Relaxed structures from a DFT study of the etch step *AlBr + *Br → AlBr2(g) (the Al is an adatom, and takes Br from the terrace) on RuAl(110) with 4.0 Br per nm² on its terrace

They can include metastable forms and reference structures, such as a clean host or a free molecule. Learned potentials proposed many of the starting structures, and made any amorphous part.

A slab (Al33Br5Ru32), relaxed in r2SCAN+rVV10 with the first 32 atoms held:
70
Lattice="11.9071 0 0 -5.9535 8.4196 0 0 0 22.5" pbc="T T F"
Al 1.488 0 6
Al 4.465 0 6
Al 7.442 0 6
Al 10.419 0 6
Ru 0 2.105 6
Ru 2.977 2.105 6
Ru 5.954 2.105 6
Ru 8.93 2.105 6
Al -1.488 4.21 6
Al 1.488 4.21 6
Al 4.465 4.21 6
Al 7.442 4.21 6
Ru -2.977 6.315 6
Ru 0 6.315 6
Ru 2.977 6.315 6
Ru 5.954 6.315 6
Ru 0 0 8.105
Ru 2.977 0 8.105
Ru 5.954 0 8.105
Ru 8.93 0 8.105
Al -1.488 2.105 8.105
Al 1.488 2.105 8.105
Al 4.465 2.105 8.105
Al 7.442 2.105 8.105
Ru -2.977 4.21 8.105
Ru 0 4.21 8.105
Ru 2.977 4.21 8.105
Ru 5.954 4.21 8.105
Al -4.465 6.315 8.105
Al -1.488 6.315 8.105
Al 1.488 6.315 8.105
Al 4.465 6.315 8.105
Ru 0.001 2.099 10.198
Ru 2.981 2.103 10.21
Ru 5.95 2.103 10.21
Ru 8.929 2.099 10.199
Al -1.488 4.213 10.194
Al 1.491 4.21 10.196
Al 4.465 4.211 10.244
Al 7.439 4.21 10.195
Ru -2.978 6.313 10.18
Ru 0.001 6.313 10.179
Ru 2.976 6.307 10.189
Ru 5.954 6.307 10.189
Al -4.467 8.411 10.199
Al -1.488 8.405 10.201
Al 1.489 8.411 10.198
Al 4.465 8.41 10.211
Al -1.487 6.217 12.228
Al 4.465 6.256 12.206
Al -4.462 6.422 12.234
Al 1.484 6.42 12.233
Al 1.497 1.982 12.28
Al 7.433 1.984 12.28
Al -1.488 2.242 12.261
Al 4.466 2.224 12.262
Ru 0.069 4.249 12.29
Ru 8.862 4.25 12.289
Ru -2.902 8.387 12.316
Ru -0.073 8.388 12.319
Ru 3.035 8.403 12.329
Ru 5.893 8.404 12.328
Ru 2.885 4.258 12.447
Ru 6.045 4.259 12.448
Al 4.465 4.368 14.271
Br 4.464 0.682 14.4
Br 10.417 0.709 14.371
Br 1.326 3.518 14.407
Br 7.606 3.52 14.407
Br 4.464 4.494 16.512

A slab (Al33Br5Ru32), relaxed in r2SCAN+rVV10 with the first 32 atoms held:
70
Lattice="11.9071 0 0 -5.9535 8.4196 0 0 0 22.5" pbc="T T F"
Al 1.488 0 6
Al 4.465 0 6
Al 7.442 0 6
Al 10.419 0 6
Ru 0 2.105 6
Ru 2.977 2.105 6
Ru 5.954 2.105 6
Ru 8.93 2.105 6
Al -1.488 4.21 6
Al 1.488 4.21 6
Al 4.465 4.21 6
Al 7.442 4.21 6
Ru -2.977 6.315 6
Ru 0 6.315 6
Ru 2.977 6.315 6
Ru 5.954 6.315 6
Ru 0 0 8.105
Ru 2.977 0 8.105
Ru 5.954 0 8.105
Ru 8.93 0 8.105
Al -1.488 2.105 8.105
Al 1.488 2.105 8.105
Al 4.465 2.105 8.105
Al 7.442 2.105 8.105
Ru -2.977 4.21 8.105
Ru 0 4.21 8.105
Ru 2.977 4.21 8.105
Ru 5.954 4.21 8.105
Al -4.465 6.315 8.105
Al -1.488 6.315 8.105
Al 1.488 6.315 8.105
Al 4.465 6.315 8.105
Al 7.449 4.202 10.098
Ru 0.004 2.103 10.211
Ru 2.982 2.103 10.208
Ru 5.954 2.091 10.195
Ru 8.922 2.103 10.204
Al -1.483 4.203 10.231
Al 1.477 4.206 10.215
Al 4.466 4.208 10.224
Ru -2.986 6.304 10.181
Ru -0.003 6.298 10.193
Ru 2.976 6.297 10.202
Ru 5.96 6.321 10.183
Al -4.462 8.413 10.193
Al -1.484 8.402 10.202
Al 1.492 8.403 10.203
Al 4.451 8.409 10.216
Al -1.509 2.173 12.219
Al 4.507 2.221 12.236
Al -1.508 6.298 12.189
Al 4.481 6.258 12.203
Ru 3.043 0.003 12.316
Al 1.489 2.008 12.27
Al 7.432 2.002 12.319
Ru 6.145 4.231 12.299
Ru 8.801 4.207 12.336
Al -4.455 6.447 12.259
Al 1.474 6.396 12.251
Ru -0.057 8.39 12.331
Ru 5.903 8.414 12.323
Ru 2.908 4.258 12.436
Ru 3.021 8.395 12.358
Ru 0.003 4.26 12.522
Al 4.679 4.299 14.18
Br 4.439 0.66 14.408
Br 10.451 0.707 14.381
Br 1.544 3.4 14.437
Br -1.749 4.683 14.399
Br 4.716 4.462 16.42

A slab (Al33Br5Ru32, net moment 0.6 μB), relaxed in r2SCAN+rVV10 with the first 32 atoms held:
70
Lattice="11.9071 0 0 -5.9535 8.4196 0 0 0 22.5" pbc="T T F"
Al 1.488 0 6
Al 4.465 0 6
Al 7.442 0 6
Al 10.419 0 6
Ru 0 2.105 6
Ru 2.977 2.105 6
Ru 5.954 2.105 6
Ru 8.93 2.105 6
Al -1.488 4.21 6
Al 1.488 4.21 6
Al 4.465 4.21 6
Al 7.442 4.21 6
Ru -2.977 6.315 6
Ru 0 6.315 6
Ru 2.977 6.315 6
Ru 5.954 6.315 6
Ru 0 0 8.105
Ru 2.977 0 8.105
Ru 5.954 0 8.105
Ru 8.93 0 8.105
Al -1.488 2.105 8.105
Al 1.488 2.105 8.105
Al 4.465 2.105 8.105
Al 7.442 2.105 8.105
Ru -2.977 4.21 8.105
Ru 0 4.21 8.105
Ru 2.977 4.21 8.105
Ru 5.954 4.21 8.105
Al -4.465 6.315 8.105
Al -1.488 6.315 8.105
Al 1.488 6.315 8.105
Al 4.465 6.315 8.105
Al 7.449 4.204 10.099
Ru 0.003 2.104 10.214
Ru 2.982 2.103 10.211
Ru 5.953 2.09 10.199
Ru 8.923 2.102 10.207
Al -1.483 4.204 10.232
Al 1.477 4.208 10.215
Al 4.465 4.21 10.224
Ru -2.985 6.307 10.185
Ru -0.004 6.301 10.199
Ru 2.976 6.3 10.205
Ru 5.959 6.324 10.187
Al -4.462 8.415 10.184
Al -1.485 8.406 10.196
Al 1.492 8.405 10.196
Al 4.452 8.412 10.206
Al -1.509 2.166 12.223
Al 4.505 2.213 12.239
Al -1.508 6.298 12.194
Al 4.48 6.254 12.207
Al 1.486 2.015 12.266
Al 7.434 2.011 12.312
Ru 6.139 4.226 12.301
Ru 8.806 4.205 12.338
Al -4.455 6.432 12.263
Al 1.475 6.381 12.256
Ru -2.925 8.419 12.33
Ru -0.042 8.389 12.348
Ru 5.915 8.408 12.333
Ru 2.908 4.253 12.44
Ru 3.009 8.389 12.364
Ru 0.002 4.256 12.528
Al 4.678 4.292 14.185
Br 4.433 0.639 14.423
Br 10.452 0.694 14.397
Br 1.543 3.403 14.443
Br -1.749 4.679 14.404
Br 4.714 4.456 16.425

A slab (Al33Br5Ru32), relaxed in r2SCAN+rVV10 with the first 32 atoms held:
70
Lattice="11.9071 0 0 -5.9535 8.4196 0 0 0 22.5" pbc="T T F"
Al 1.488 0 6
Al 4.465 0 6
Al 7.442 0 6
Al 10.419 0 6
Ru 0 2.105 6
Ru 2.977 2.105 6
Ru 5.954 2.105 6
Ru 8.93 2.105 6
Al -1.488 4.21 6
Al 1.488 4.21 6
Al 4.465 4.21 6
Al 7.442 4.21 6
Ru -2.977 6.315 6
Ru 0 6.315 6
Ru 2.977 6.315 6
Ru 5.954 6.315 6
Ru 0 0 8.105
Ru 2.977 0 8.105
Ru 5.954 0 8.105
Ru 8.93 0 8.105
Al -1.488 2.105 8.105
Al 1.488 2.105 8.105
Al 4.465 2.105 8.105
Al 7.442 2.105 8.105
Ru -2.977 4.21 8.105
Ru 0 4.21 8.105
Ru 2.977 4.21 8.105
Ru 5.954 4.21 8.105
Al -4.465 6.315 8.105
Al -1.488 6.315 8.105
Al 1.488 6.315 8.105
Al 4.465 6.315 8.105
Al 1.482 4.202 10.097
Ru 0.008 2.103 10.204
Ru 2.977 2.091 10.195
Ru 5.948 2.103 10.209
Ru 8.927 2.103 10.211
Al -1.494 4.203 10.231
Al 4.465 4.208 10.223
Al 7.453 4.206 10.214
Ru -2.974 6.298 10.193
Ru 0.009 6.303 10.18
Ru 2.971 6.32 10.183
Ru 5.954 6.297 10.201
Al -4.468 8.403 10.205
Al -1.492 8.402 10.2
Al 1.485 8.413 10.194
Al 4.479 8.409 10.216
Al -1.468 2.174 12.219
Al 4.423 2.221 12.237
Al -1.469 6.297 12.187
Al 4.448 6.256 12.203
Ru 5.885 0.003 12.316
Al 1.498 2.001 12.319
Al 7.443 2.006 12.27
Ru 0.13 4.208 12.337
Ru 2.784 4.23 12.299
Al -4.451 6.397 12.251
Al 1.478 6.448 12.257
Ru -2.917 8.392 12.33
Ru 3.028 8.412 12.324
Ru 6.022 4.258 12.435
Ru 5.908 8.393 12.357
Ru -2.98 4.261 12.521
Al 4.25 4.297 14.18
Br 4.491 0.668 14.411
Br 10.388 0.713 14.382
Br 7.386 3.398 14.435
Br -1.228 4.68 14.4
Br 4.214 4.461 16.42

A slab (Al33Br5Ru32, net moment 0.6 μB), relaxed in r2SCAN+rVV10 with the first 32 atoms held:
70
Lattice="11.9071 0 0 -5.9535 8.4196 0 0 0 22.5" pbc="T T F"
Al 1.488 0 6
Al 4.465 0 6
Al 7.442 0 6
Al 10.419 0 6
Ru 0 2.105 6
Ru 2.977 2.105 6
Ru 5.954 2.105 6
Ru 8.93 2.105 6
Al -1.488 4.21 6
Al 1.488 4.21 6
Al 4.465 4.21 6
Al 7.442 4.21 6
Ru -2.977 6.315 6
Ru 0 6.315 6
Ru 2.977 6.315 6
Ru 5.954 6.315 6
Ru 0 0 8.105
Ru 2.977 0 8.105
Ru 5.954 0 8.105
Ru 8.93 0 8.105
Al -1.488 2.105 8.105
Al 1.488 2.105 8.105
Al 4.465 2.105 8.105
Al 7.442 2.105 8.105
Ru -2.977 4.21 8.105
Ru 0 4.21 8.105
Ru 2.977 4.21 8.105
Ru 5.954 4.21 8.105
Al -4.465 6.315 8.105
Al -1.488 6.315 8.105
Al 1.488 6.315 8.105
Al 4.465 6.315 8.105
Al 1.482 4.203 10.1
Ru 0.007 2.102 10.207
Ru 2.977 2.09 10.199
Ru 5.948 2.103 10.211
Ru 8.927 2.103 10.214
Al -1.494 4.204 10.232
Al 4.465 4.21 10.224
Al 7.453 4.209 10.216
Ru -2.973 6.301 10.199
Ru 0.008 6.307 10.185
Ru 2.971 6.323 10.187
Ru 5.954 6.3 10.206
Al -4.468 8.405 10.194
Al -1.491 8.406 10.196
Al 1.485 8.415 10.184
Al 4.477 8.411 10.206
Al -1.47 2.165 12.223
Al 4.426 2.213 12.24
Al -1.468 6.298 12.194
Al 4.448 6.254 12.207
Al 1.496 2.011 12.313
Al 7.444 2.018 12.266
Ru 0.123 4.203 12.337
Ru 2.792 4.226 12.3
Al -4.452 6.383 12.256
Al 1.478 6.428 12.263
Ru -2.933 8.389 12.348
Ru -0.05 8.419 12.33
Ru 3.014 8.408 12.334
Ru 6.022 4.254 12.44
Ru 5.921 8.389 12.364
Ru -2.978 4.256 12.528
Al 4.252 4.292 14.186
Br 4.492 0.639 14.423
Br 10.385 0.692 14.397
Br 7.387 3.406 14.444
Br -1.228 4.68 14.404
Br 4.215 4.455 16.426

A slab (Al33Br5Ru32, net moment 0.4 μB), relaxed in r2SCAN+rVV10 with the first 32 atoms held:
70
Lattice="11.9071 0 0 -5.9535 8.4196 0 0 0 22.5" pbc="T T F"
Al 1.488 0 6
Al 4.465 0 6
Al 7.442 0 6
Al 10.419 0 6
Ru 0 2.105 6
Ru 2.977 2.105 6
Ru 5.954 2.105 6
Ru 8.93 2.105 6
Al -1.488 4.21 6
Al 1.488 4.21 6
Al 4.465 4.21 6
Al 7.442 4.21 6
Ru -2.977 6.315 6
Ru 0 6.315 6
Ru 2.977 6.315 6
Ru 5.954 6.315 6
Ru 0 0 8.105
Ru 2.977 0 8.105
Ru 5.954 0 8.105
Ru 8.93 0 8.105
Al -1.488 2.105 8.105
Al 1.488 2.105 8.105
Al 4.465 2.105 8.105
Al 7.442 2.105 8.105
Ru -2.977 4.21 8.105
Ru 0 4.21 8.105
Ru 2.977 4.21 8.105
Ru 5.954 4.21 8.105
Al -4.465 6.315 8.105
Al -1.488 6.315 8.105
Al 1.488 6.315 8.105
Al 4.465 6.315 8.105
Ru 0 2.099 10.202
Ru 2.98 2.106 10.212
Ru 5.95 2.105 10.212
Ru 8.931 2.099 10.202
Al -1.488 4.212 10.173
Al 1.484 4.21 10.198
Al 4.465 4.213 10.242
Al 7.446 4.21 10.198
Ru -2.975 6.314 10.186
Ru -0.002 6.314 10.186
Ru 2.974 6.308 10.195
Ru 5.956 6.308 10.195
Al -4.464 8.413 10.185
Al -1.488 8.412 10.205
Al 1.488 8.413 10.184
Al 4.465 8.41 10.211
Al -1.488 6.259 12.235
Al 4.465 6.26 12.21
Al -4.452 6.392 12.238
Al 1.475 6.391 12.238
Al 1.489 2.01 12.27
Al 7.441 2.011 12.27
Al -1.488 2.197 12.254
Al 4.465 2.215 12.259
Ru -2.994 4.25 12.317
Ru 0.017 4.25 12.318
Ru -2.937 8.393 12.341
Ru -0.038 8.393 12.342
Ru 3.004 8.393 12.345
Ru 5.925 8.394 12.345
Ru 2.884 4.255 12.445
Ru 6.046 4.256 12.445
Al 4.465 4.363 14.268
Br 4.465 0.667 14.407
Br 10.418 0.658 14.384
Br 1.322 3.544 14.415
Br 7.608 3.545 14.414
Br 4.463 4.475 16.51

A slab (Al32Br3Ru32, net moment 0.6 μB), relaxed in r2SCAN+rVV10 with the first 32 atoms held:
67
Lattice="11.9071 0 0 -5.9535 8.4196 0 0 0 22.5" pbc="T T F"
Al 1.488 0 6
Al 4.465 0 6
Al 7.442 0 6
Al 10.419 0 6
Ru 0 2.105 6
Ru 2.977 2.105 6
Ru 5.954 2.105 6
Ru 8.93 2.105 6
Al -1.488 4.21 6
Al 1.488 4.21 6
Al 4.465 4.21 6
Al 7.442 4.21 6
Ru -2.977 6.315 6
Ru 0 6.315 6
Ru 2.977 6.315 6
Ru 5.954 6.315 6
Ru 0 0 8.105
Ru 2.977 0 8.105
Ru 5.954 0 8.105
Ru 8.93 0 8.105
Al -1.488 2.105 8.105
Al 1.488 2.105 8.105
Al 4.465 2.105 8.105
Al 7.442 2.105 8.105
Ru -2.977 4.21 8.105
Ru 0 4.21 8.105
Ru 2.977 4.21 8.105
Ru 5.954 4.21 8.105
Al -4.465 6.315 8.105
Al -1.488 6.315 8.105
Al 1.488 6.315 8.105
Al 4.465 6.315 8.105
Al 1.498 0 10.182
Al 4.465 0.005 10.224
Al 7.432 0 10.182
Ru -0.005 2.106 10.19
Ru 2.975 2.108 10.189
Ru 5.955 2.108 10.189
Ru 8.935 2.106 10.19
Al -1.488 4.203 10.181
Al 1.491 4.203 10.216
Al 4.465 4.21 10.188
Al 7.439 4.203 10.216
Ru -2.977 6.307 10.207
Ru 0 6.307 10.207
Ru 2.975 6.309 10.205
Ru 5.955 6.309 10.205
Al 4.465 8.413 10.167
Al 1.506 2.058 12.242
Al 7.425 2.058 12.242
Al 4.465 2.161 12.242
Ru 2.995 0.033 12.347
Ru 5.936 0.033 12.347
Ru 8.953 0.019 12.267
Ru 11.884 0.019 12.267
Al -1.488 2.116 12.278
Ru 0.009 4.158 12.343
Ru 8.921 4.158 12.343
Al -1.489 6.225 12.265
Al 4.465 6.31 12.289
Al -4.46 6.391 12.278
Al 1.483 6.391 12.278
Ru 2.965 4.195 12.357
Ru 5.966 4.195 12.357
Br 1.439 4.831 14.401
Br 7.491 4.83 14.401
Br -1.488 7.741 14.37

A slab (Al32Br3Ru32, net moment 0.1 μB), relaxed in r2SCAN+rVV10 with the first 32 atoms held:
67
Lattice="11.9071 0 0 -5.9535 8.4196 0 0 0 22.5" pbc="T T F"
Al 1.488 0 6
Al 4.465 0 6
Al 7.442 0 6
Al 10.419 0 6
Ru 0 2.105 6
Ru 2.977 2.105 6
Ru 5.954 2.105 6
Ru 8.93 2.105 6
Al -1.488 4.21 6
Al 1.488 4.21 6
Al 4.465 4.21 6
Al 7.442 4.21 6
Ru -2.977 6.315 6
Ru 0 6.315 6
Ru 2.977 6.315 6
Ru 5.954 6.315 6
Ru 0 0 8.105
Ru 2.977 0 8.105
Ru 5.954 0 8.105
Ru 8.93 0 8.105
Al -1.488 2.105 8.105
Al 1.488 2.105 8.105
Al 4.465 2.105 8.105
Al 7.442 2.105 8.105
Ru -2.977 4.21 8.105
Ru 0 4.21 8.105
Ru 2.977 4.21 8.105
Ru 5.954 4.21 8.105
Al -4.465 6.315 8.105
Al -1.488 6.315 8.105
Al 1.488 6.315 8.105
Al 4.465 6.315 8.105
Al 4.462 0 10.174
Al 7.442 0 10.183
Al 10.421 0 10.174
Ru -0.001 2.106 10.192
Ru 2.978 2.107 10.192
Ru 5.95 2.111 10.196
Ru 8.934 2.111 10.196
Al -1.488 4.209 10.187
Al 1.488 4.218 10.222
Al 4.465 4.209 10.186
Al 7.442 4.2 10.221
Ru -2.975 6.311 10.194
Ru -0.004 6.308 10.195
Ru 2.981 6.308 10.195
Ru 5.952 6.312 10.194
Al -4.465 8.418 10.235
Al 7.442 2.036 12.246
Al 1.488 2.101 12.203
Al -4.465 6.319 12.207
Al 1.488 6.384 12.244
Ru 5.903 -0.001 12.272
Ru 8.98 -0.001 12.273
Al -1.481 2.122 12.279
Al 4.458 2.122 12.28
Al -1.495 6.299 12.281
Al 4.472 6.299 12.281
Ru 2.989 0.002 12.385
Ru 11.895 0.001 12.386
Ru 0.007 4.229 12.37
Ru 2.97 4.229 12.369
Ru 5.957 4.189 12.368
Ru 8.928 4.189 12.368
Br 1.489 0.009 14.433
Br 1.491 3.765 14.428
Br 7.443 4.679 14.424

A slab (Al32Br3Ru32, net moment 0.2 μB), relaxed in r2SCAN+rVV10 with the first 32 atoms held:
67
Lattice="11.9071 0 0 -5.9535 8.4196 0 0 0 22.5" pbc="T T F"
Al 1.488 0 6
Al 4.465 0 6
Al 7.442 0 6
Al 10.419 0 6
Ru 0 2.105 6
Ru 2.977 2.105 6
Ru 5.954 2.105 6
Ru 8.93 2.105 6
Al -1.488 4.21 6
Al 1.488 4.21 6
Al 4.465 4.21 6
Al 7.442 4.21 6
Ru -2.977 6.315 6
Ru 0 6.315 6
Ru 2.977 6.315 6
Ru 5.954 6.315 6
Ru 0 0 8.105
Ru 2.977 0 8.105
Ru 5.954 0 8.105
Ru 8.93 0 8.105
Al -1.488 2.105 8.105
Al 1.488 2.105 8.105
Al 4.465 2.105 8.105
Al 7.442 2.105 8.105
Ru -2.977 4.21 8.105
Ru 0 4.21 8.105
Ru 2.977 4.21 8.105
Ru 5.954 4.21 8.105
Al -4.465 6.315 8.105
Al -1.488 6.315 8.105
Al 1.488 6.315 8.105
Al 4.465 6.315 8.105
Al 1.485 0.007 10.184
Al 4.469 0 10.18
Al 10.403 0.01 10.236
Ru -0.001 2.099 10.197
Ru 2.976 2.108 10.192
Ru 5.956 2.105 10.19
Ru 8.922 2.1 10.204
Al -1.482 4.21 10.179
Al 1.489 4.208 10.179
Al 4.466 4.211 10.228
Al 7.437 4.214 10.169
Ru -2.975 6.319 10.193
Ru -0.003 6.321 10.193
Ru 2.978 6.317 10.197
Ru 5.96 6.322 10.184
Al 1.499 8.413 10.237
Al 4.467 2.041 12.236
Al 1.506 6.269 12.249
Al 4.456 6.301 12.206
Ru -0.014 0.021 12.337
Al 1.486 2.077 12.291
Al -1.506 2.156 12.255
Al 7.449 2.156 12.262
Ru -3 4.246 12.263
Ru 0.023 4.198 12.274
Ru 5.965 4.224 12.345
Al -1.465 6.306 12.29
Al 7.42 6.33 12.272
Ru -2.979 8.394 12.277
Ru 0.004 8.385 12.331
Ru 2.985 4.191 12.372
Ru 2.972 8.407 12.546
Br 7.218 0.676 14.43
Br 4.519 3.871 14.426
Br 4.648 7.799 14.444

A slab (Al32Br3Ru32, net moment 0.5 μB), relaxed in r2SCAN+rVV10 with the first 32 atoms held:
67
Lattice="11.9071 0 0 -5.9535 8.4196 0 0 0 22.5" pbc="T T F"
Al 1.488 0 6
Al 4.465 0 6
Al 7.442 0 6
Al 10.419 0 6
Ru 0 2.105 6
Ru 2.977 2.105 6
Ru 5.954 2.105 6
Ru 8.93 2.105 6
Al -1.488 4.21 6
Al 1.488 4.21 6
Al 4.465 4.21 6
Al 7.442 4.21 6
Ru -2.977 6.315 6
Ru 0 6.315 6
Ru 2.977 6.315 6
Ru 5.954 6.315 6
Ru 0 0 8.105
Ru 2.977 0 8.105
Ru 5.954 0 8.105
Ru 8.93 0 8.105
Al -1.488 2.105 8.105
Al 1.488 2.105 8.105
Al 4.465 2.105 8.105
Al 7.442 2.105 8.105
Ru -2.977 4.21 8.105
Ru 0 4.21 8.105
Ru 2.977 4.21 8.105
Ru 5.954 4.21 8.105
Al -4.465 6.315 8.105
Al -1.488 6.315 8.105
Al 1.488 6.315 8.105
Al 4.465 6.315 8.105
Al 4.464 0.001 10.184
Al 7.434 0.001 10.184
Ru 0.008 2.102 10.206
Ru 2.975 2.1 10.194
Ru 5.954 2.106 10.196
Ru 8.929 2.096 10.193
Al -1.496 4.218 10.231
Al 1.49 4.216 10.174
Al 4.464 4.209 10.181
Al 7.451 4.207 10.179
Ru -2.981 6.319 10.188
Ru 0.003 6.313 10.186
Ru 2.976 6.329 10.185
Ru 5.951 6.324 10.195
Al -4.473 8.414 10.235
Al 4.479 8.418 10.238
Al -1.478 2.091 12.212
Al 4.49 6.262 12.236
Al 7.444 6.275 12.247
Al -1.503 6.357 12.235
Ru 5.945 0.009 12.284
Al 4.451 2.12 12.272
Al 7.461 2.081 12.294
Al 1.483 2.16 12.265
Ru 2.955 4.242 12.267
Ru 5.974 4.189 12.271
Al 1.472 6.341 12.267
Ru -2.991 8.396 12.327
Ru 2.99 8.398 12.343
Ru -2.974 4.215 12.369
Ru 0.013 4.244 12.354
Ru 5.943 8.392 12.605
Br 1.721 0.632 14.449
Br -1.462 3.7 14.389
Br 4.219 8.4 14.514

A slab (Al32Br3Ru32, net moment 0.2 μB), relaxed in r2SCAN+rVV10 with the first 32 atoms held:
67
Lattice="11.9071 0 0 -5.9535 8.4196 0 0 0 22.5" pbc="T T F"
Al 1.488 0 6
Al 4.465 0 6
Al 7.442 0 6
Al 10.419 0 6
Ru 0 2.105 6
Ru 2.977 2.105 6
Ru 5.954 2.105 6
Ru 8.93 2.105 6
Al -1.488 4.21 6
Al 1.488 4.21 6
Al 4.465 4.21 6
Al 7.442 4.21 6
Ru -2.977 6.315 6
Ru 0 6.315 6
Ru 2.977 6.315 6
Ru 5.954 6.315 6
Ru 0 0 8.105
Ru 2.977 0 8.105
Ru 5.954 0 8.105
Ru 8.93 0 8.105
Al -1.488 2.105 8.105
Al 1.488 2.105 8.105
Al 4.465 2.105 8.105
Al 7.442 2.105 8.105
Ru -2.977 4.21 8.105
Ru 0 4.21 8.105
Ru 2.977 4.21 8.105
Ru 5.954 4.21 8.105
Al -4.465 6.315 8.105
Al -1.488 6.315 8.105
Al 1.488 6.315 8.105
Al 4.465 6.315 8.105
Al 7.447 0.005 10.19
Al 10.424 0.001 10.21
Ru 0.024 2.104 10.176
Ru 2.977 2.105 10.205
Ru 5.93 2.106 10.176
Ru 8.93 2.105 10.224
Al -1.493 4.205 10.19
Al 1.506 4.219 10.178
Al 4.454 4.228 10.224
Al 7.437 4.209 10.21
Ru -2.966 6.301 10.195
Ru 0 6.315 10.193
Ru 2.967 6.329 10.195
Ru 5.954 6.315 10.19
Al -4.454 8.402 10.224
Al -1.506 8.41 10.178
Al -1.375 2.099 12.229
Al 7.329 2.111 12.229
Al 7.451 6.226 12.23
Al 4.457 6.403 12.231
Ru 8.912 0.043 12.327
Al 4.452 2.032 12.263
Al 1.502 2.178 12.263
Ru 5.893 4.24 12.338
Ru 8.949 4.167 12.327
Ru 0.027 4.256 12.265
Al -1.526 6.279 12.276
Al 1.527 6.35 12.276
Ru -5.893 8.389 12.338
Ru -0.027 8.373 12.265
Ru 2.972 4.268 12.365
Ru -2.972 8.361 12.365
Br 8.93 2.106 14.288
Br 1.539 0.669 14.395
Br 4.416 3.542 14.395

A slab (Al32Br3Ru32, net moment 0.5 μB), relaxed in r2SCAN+rVV10 with the first 32 atoms held:
67
Lattice="11.9071 0 0 -5.9535 8.4196 0 0 0 22.5" pbc="T T F"
Al 1.488 0 6
Al 4.465 0 6
Al 7.442 0 6
Al 10.419 0 6
Ru 0 2.105 6
Ru 2.977 2.105 6
Ru 5.954 2.105 6
Ru 8.93 2.105 6
Al -1.488 4.21 6
Al 1.488 4.21 6
Al 4.465 4.21 6
Al 7.442 4.21 6
Ru -2.977 6.315 6
Ru 0 6.315 6
Ru 2.977 6.315 6
Ru 5.954 6.315 6
Ru 0 0 8.105
Ru 2.977 0 8.105
Ru 5.954 0 8.105
Ru 8.93 0 8.105
Al -1.488 2.105 8.105
Al 1.488 2.105 8.105
Al 4.465 2.105 8.105
Al 7.442 2.105 8.105
Ru -2.977 4.21 8.105
Ru 0 4.21 8.105
Ru 2.977 4.21 8.105
Ru 5.954 4.21 8.105
Al -4.465 6.315 8.105
Al -1.488 6.315 8.105
Al 1.488 6.315 8.105
Al 4.465 6.315 8.105
Al 1.479 0.001 10.182
Al 4.465 0.006 10.167
Al 7.451 0 10.182
Ru 0 2.112 10.206
Ru 2.975 2.11 10.205
Ru 5.956 2.11 10.205
Ru 8.93 2.112 10.207
Al -1.489 4.216 10.181
Al 1.491 4.216 10.216
Al 4.466 4.209 10.188
Al 7.439 4.216 10.215
Ru -2.972 6.314 10.19
Ru -0.005 6.314 10.19
Ru 2.975 6.311 10.189
Ru 5.955 6.311 10.189
Al 4.465 8.414 10.224
Al 4.465 6.258 12.242
Al -4.483 6.36 12.242
Al 1.506 6.36 12.241
Al 1.483 2.03 12.277
Al 7.448 2.029 12.279
Al 4.465 2.107 12.289
Al -1.489 2.194 12.263
Ru -2.984 4.263 12.343
Ru 0.007 4.262 12.344
Al -1.488 6.306 12.279
Ru -2.956 8.401 12.267
Ru -0.021 8.4 12.267
Ru 2.994 8.386 12.349
Ru 5.936 8.387 12.349
Ru 2.965 4.224 12.356
Ru 5.965 4.225 12.357
Br 10.419 0.681 14.37
Br 1.44 3.591 14.399
Br 7.49 3.591 14.397

A slab (Al33Br5Ru32, net moment 0.7 μB), relaxed in r2SCAN+rVV10 with the first 32 atoms held:
70
Lattice="11.9071 0 0 -5.9535 8.4196 0 0 0 22.5" pbc="T T F"
Al 1.488 0 6
Al 4.465 0 6
Al 7.442 0 6
Al 10.419 0 6
Ru 0 2.105 6
Ru 2.977 2.105 6
Ru 5.954 2.105 6
Ru 8.93 2.105 6
Al -1.488 4.21 6
Al 1.488 4.21 6
Al 4.465 4.21 6
Al 7.442 4.21 6
Ru -2.977 6.315 6
Ru 0 6.315 6
Ru 2.977 6.315 6
Ru 5.954 6.315 6
Ru 0 0 8.105
Ru 2.977 0 8.105
Ru 5.954 0 8.105
Ru 8.93 0 8.105
Al -1.488 2.105 8.105
Al 1.488 2.105 8.105
Al 4.465 2.105 8.105
Al 7.442 2.105 8.105
Ru -2.977 4.21 8.105
Ru 0 4.21 8.105
Ru 2.977 4.21 8.105
Ru 5.954 4.21 8.105
Al -4.465 6.315 8.105
Al -1.488 6.315 8.105
Al 1.488 6.315 8.105
Al 4.465 6.315 8.105
Al 7.467 4.214 10.122
Al 1.482 0.018 10.218
Al 4.47 0.006 10.172
Ru -0.013 2.11 10.179
Ru 2.987 2.111 10.2
Ru 5.955 2.096 10.186
Ru 8.923 2.092 10.186
Al -1.514 4.207 10.227
Al 1.494 4.208 10.214
Al 4.454 4.214 10.226
Ru -2.98 6.332 10.205
Ru -0.007 6.312 10.196
Ru 2.981 6.309 10.216
Ru 5.962 6.326 10.204
Al 1.488 8.411 10.222
Al 4.464 8.417 10.181
Al 1.449 2.149 12.206
Al 7.465 2.076 12.248
Al 10.378 2.069 12.243
Al 1.463 6.247 12.247
Ru 2.989 0.071 12.337
Al 4.5 2.136 12.254
Ru -0.082 4.18 12.305
Ru 6.059 4.189 12.271
Al -4.464 6.329 12.285
Al 4.498 6.292 12.267
Al -1.513 6.388 12.26
Ru -0.013 0.045 12.357
Ru 5.936 0.027 12.353
Ru 2.931 4.192 12.447
Ru 8.845 4.189 12.369
Ru 2.984 8.405 12.364
Al 4.783 4.271 14.316
Br -1.553 4.844 14.353
Br 1.452 7.82 14.385
Br -4.414 7.952 14.401
Br 2.493 4.077 15.023
Br 5.949 4.553 16.241
